Relaxed surfaces of Al3V3O8 (R3m)

Miller indices refer to the conventional cell with roughly a = 5.8 Å, c = 14.2 Å. A slab's termination, or an adsorbate's site, needn't be the most stable one. Unless it was free, the lattice is the bulk crystal's, which may come from another functional.

A (01-12) slab (18 Al, 48 O and 18 V atoms), relaxed in r2SCAN with the first 28 atoms held:
84
Lattice="5.6718 0 0 0 11.7624 0 0 0 25.9397" pbc="T T F"
O 0 5.777 11.365
O 0 11.658 11.365
O 0 2.759 11.511
V 1.366 4.253 11.466
V 4.306 4.253 11.466
O 2.836 5.698 11.451
O 0 8.64 11.511
V 1.366 10.135 11.466
V 4.306 10.135 11.466
O 2.836 11.579 11.451
O 2.836 2.781 11.564
O 2.836 8.662 11.564
Al 0 1.298 12.492
Al 0 7.18 12.492
O 1.484 1.296 13.474
O 4.188 1.296 13.474
Al 2.836 2.66 13.501
V 2.836 5.593 13.537
O 1.484 7.177 13.474
O 4.188 7.177 13.474
Al 2.836 8.541 13.501
V 2.836 11.474 13.537
O 1.468 4.003 13.552
O 4.204 4.003 13.552
O 1.468 9.884 13.552
O 4.204 9.884 13.552
Al 0 3.966 14.575
Al 0 9.847 14.575
O 2.836 0.15 7.425
O 0 2.804 7.384
O 2.836 6.031 7.425
O 0 8.685 7.384
V 1.408 1.543 7.506
V 4.264 1.543 7.506
O 2.836 2.924 7.476
V 1.408 7.425 7.506
V 4.264 7.425 7.506
O 2.836 8.805 7.476
O 0 0.225 7.594
O 0 6.107 7.594
Al 2.836 4.487 8.302
Al 2.836 10.368 8.302
V 0 2.923 9.44
O 1.358 4.483 9.395
O 4.314 4.483 9.395
Al 0 5.821 9.39
V 0 8.804 9.44
O 1.358 10.364 9.395
O 4.314 10.364 9.395
Al 0 11.702 9.39
O 1.356 1.351 9.513
O 4.316 1.351 9.513
O 1.356 7.232 9.513
O 4.316 7.232 9.513
Al 2.836 1.319 10.499
Al 2.836 7.2 10.499
O 0 2.469 15.545
O 2.836 2.569 15.47
O 0 8.35 15.545
O 2.836 8.45 15.47
V 1.485 1.044 15.562
V 4.187 1.044 15.562
O 2.836 5.421 15.596
O 0 5.471 15.558
V 1.485 6.925 15.562
V 4.187 6.925 15.562
O 2.836 11.302 15.596
O 0 11.352 15.558
Al 2.836 3.975 16.656
Al 2.836 9.856 16.656
Al 0 5.27 17.414
Al 0 11.151 17.414
O 1.302 3.976 17.539
O 4.369 3.976 17.539
O 1.302 9.857 17.539
O 4.369 9.857 17.539
O 1.319 0.772 17.645
O 4.353 0.772 17.645
V 0 2.405 17.575
O 1.319 6.653 17.645
O 4.353 6.653 17.645
V 0 8.286 17.575
Al 2.836 0.885 18.762
Al 2.836 6.766 18.762

A (01-12) slab (18 Al, 48 O and 18 V atoms), relaxed in r2SCAN with the first 28 atoms held:
84
Lattice="5.6718 0 0 0 11.7624 0 0 0 25.8858" pbc="T T F"
Al 2.836 3.946 11.365
Al 2.836 9.828 11.365
O 1.352 3.944 12.347
O 4.319 3.944 12.347
O 1.352 9.825 12.347
O 4.319 9.825 12.347
O 1.368 0.769 12.425
O 4.304 0.769 12.425
V 0 2.36 12.41
Al 0 5.308 12.374
O 1.368 6.651 12.425
O 4.304 6.651 12.425
V 0 8.241 12.41
Al 0 11.189 12.374
Al 2.836 0.732 13.448
Al 2.836 6.614 13.448
O 0 5.192 14.322
O 0 11.073 14.322
V 1.366 3.668 14.423
V 4.306 3.668 14.423
O 2.836 5.112 14.408
V 1.366 9.549 14.423
V 4.306 9.549 14.423
O 2.836 10.994 14.408
O 0 2.173 14.468
O 2.836 2.196 14.521
O 0 8.055 14.468
O 2.836 8.077 14.521
Al 0 1.207 7.181
Al 0 7.088 7.181
O 1.525 1.308 8.241
O 4.147 1.308 8.241
O 1.525 7.189 8.241
O 4.147 7.189 8.241
O 1.518 3.97 8.369
O 4.154 3.97 8.369
V 2.836 5.55 8.362
O 1.518 9.851 8.369
O 4.154 9.851 8.369
V 2.836 11.431 8.362
Al 2.836 2.703 8.473
Al 2.836 8.584 8.473
Al 0 3.941 9.286
Al 0 9.822 9.286
V 1.458 0.993 10.322
V 4.214 0.993 10.322
O 0 2.445 10.324
O 2.836 2.499 10.33
V 1.458 6.874 10.322
V 4.214 6.874 10.322
O 0 8.326 10.324
O 2.836 8.38 10.33
O 0 5.408 10.42
O 2.836 5.397 10.376
O 0 11.289 10.42
O 2.836 11.278 10.376
Al 0 0.711 15.438
Al 0 6.592 15.439
O 1.49 0.702 16.394
O 4.181 0.702 16.394
O 1.49 6.583 16.394
O 4.181 6.583 16.394
Al 2.836 2.124 16.495
O 1.471 3.463 16.503
O 4.201 3.463 16.503
V 2.836 5.011 16.488
Al 2.836 8.005 16.495
O 1.471 9.344 16.503
O 4.201 9.344 16.503
V 2.836 10.892 16.488
Al 0 3.462 17.609
Al 0 9.344 17.609
O 2.836 1.844 18.298
O 2.836 7.726 18.298
V 1.427 0.531 18.409
V 4.244 0.531 18.409
O 0 5.026 18.431
V 1.427 6.412 18.409
V 4.244 6.412 18.409
O 0 10.907 18.431
O 0 1.923 18.483
O 2.836 5.136 18.513
O 0 7.804 18.483
O 2.836 11.017 18.513

A (01-12) slab (18 Al, 48 O and 18 V atoms), relaxed in r2SCAN with the first 28 atoms held:
84
Lattice="5.6718 0 0 0 11.7624 0 0 0 25.8858" pbc="T T F"
Al 2.836 3.946 11.365
Al 2.836 9.828 11.365
O 1.352 3.944 12.347
O 4.319 3.944 12.347
O 1.352 9.825 12.347
O 4.319 9.825 12.347
O 1.368 0.769 12.425
O 4.304 0.769 12.425
V 0 2.36 12.41
Al 0 5.308 12.374
O 1.368 6.651 12.425
O 4.304 6.651 12.425
V 0 8.241 12.41
Al 0 11.189 12.374
Al 2.836 0.732 13.448
Al 2.836 6.614 13.448
O 0 5.192 14.322
O 0 11.073 14.322
V 1.366 3.668 14.423
V 4.306 3.668 14.423
O 2.836 5.112 14.408
V 1.366 9.549 14.423
V 4.306 9.549 14.423
O 2.836 10.994 14.408
O 0 2.173 14.468
O 2.836 2.196 14.521
O 0 8.055 14.468
O 2.836 8.077 14.521
Al 0 1.172 7.15
Al 0 7.053 7.15
O 1.518 1.281 8.257
O 4.154 1.281 8.257
O 1.518 7.162 8.257
O 4.154 7.162 8.257
O 1.531 3.954 8.375
O 4.141 3.954 8.375
V 2.836 5.528 8.353
O 1.531 9.835 8.375
O 4.141 9.835 8.375
V 2.836 11.409 8.353
Al 2.836 2.668 8.496
Al 2.836 8.549 8.496
Al 0 3.946 9.264
Al 0 9.827 9.264
V 1.366 1.001 10.337
V 4.306 1.001 10.337
O 0 2.498 10.331
V 1.366 6.882 10.337
V 4.306 6.882 10.337
O 0 8.379 10.331
O 2.836 2.46 10.353
O 0 5.37 10.43
O 2.836 5.443 10.378
O 2.836 8.341 10.353
O 0 11.251 10.43
O 2.836 11.324 10.378
Al 0 0.711 15.439
Al 0 6.592 15.439
O 1.49 0.704 16.394
O 4.182 0.704 16.394
O 1.49 6.585 16.394
O 4.182 6.585 16.394
Al 2.836 2.127 16.495
O 1.469 3.462 16.502
O 4.202 3.462 16.502
V 2.836 5.015 16.491
Al 2.836 8.009 16.495
O 1.469 9.344 16.502
O 4.202 9.344 16.502
V 2.836 10.896 16.491
Al 0 3.46 17.608
Al 0 9.342 17.608
O 2.836 1.845 18.298
O 2.836 7.727 18.298
V 1.43 0.528 18.406
V 4.242 0.528 18.406
O 0 5.026 18.428
V 1.43 6.409 18.406
V 4.242 6.409 18.406
O 0 10.907 18.428
O 0 1.919 18.483
O 2.836 5.14 18.53
O 0 7.8 18.483
O 2.836 11.021 18.53
